Relaxed crystal structures

InS (R3m), relaxed in r2SCAN:
{"group": "R3m", "cell": {"a": 3.89, "c": 25.164}, "sites": [["In", "3a", 0, 0, 0], ["In", "3a", 0, 0, 0.1113], ["S", "3a", 0, 0, 0.8242], ["S", "3a", 0, 0, 0.6205]]}

InS (I4/mcm), relaxed in r2SCAN:
{"group": "I4/mcm", "cell": {"a": 7.877, "c": 6.61}, "sites": [["In", "4a", 0, 0, 0.25], ["In", "4b", 0, 0.5, 0.25], ["S", "8h", 0.1677, 0.6677, 0]]}

InS (C2/m), relaxed in r2SCAN:
{"group": "C2/m", "cell": {"a": 11.485, "b": 3.956, "c": 4.688, "beta": 110.49}, "sites": [["In", "4i", 0.1144, 0, -0.04], ["S", "4i", 0.3392, 0, 0.3315]]}

InS (P31m), relaxed in r2SCAN:
{"group": "P31m", "cell": {"a": 6.738, "c": 7.884}, "sites": [["In", "1a", 0, 0, 0], ["In", "1a", 0, 0, 0.5017], ["In", "2b", "1/3", "2/3", 0.367], ["In", "2b", "1/3", "2/3", 0.7266], ["S", "3c", 0.3028, 0, 0.252], ["S", "3c", 0.6463, 0, 0.8867]]}

ZnIn3S4 (R-3m), relaxed in r2SCAN:
{"group": "R-3m", "cell": {"a": 7.777, "c": 24.507}, "sites": [["Zn", "6c", 0, 0, 0.102], ["In", "18h", 0.501, 0.499, 0.057], ["S", "6c", 0, 0, 0.2276], ["S", "18h", 0.4985, 0.5015, 0.2298]]}

InS (Pnnm), relaxed in r2SCAN:
{"group": "Pnnm", "cell": {"a": 5.978, "b": 9.37, "c": 3.919}, "sites": [["In", "4g", 0.0499, 0.1454, 0], ["S", "4g", 0.4766, 0.1916, 0]]}

InS (Immm), relaxed in r2SCAN:
{"group": "Immm", "cell": {"a": 3.95, "b": 5.597, "c": 9.608}, "sites": [["In", "4i", 0, 0, 0.1448], ["S", "4j", 0.5, 0, 0.3084]]}

InS (C2/m), relaxed in r2SCAN:
{"group": "C2/m", "cell": {"a": 17.242, "b": 3.874, "c": 10.045, "beta": 100.63}, "sites": [["In", "4i", 0.071, 0, 0.0933], ["In", "4i", 0.6331, 0, 0.4357], ["In", "4i", 0.7556, 0, 0.2931], ["S", "4i", 0.0458, 0, 0.3389], ["S", "4i", 0.6624, 0, 0.0642], ["S", "4i", 0.6484, 0, 0.6917]]}
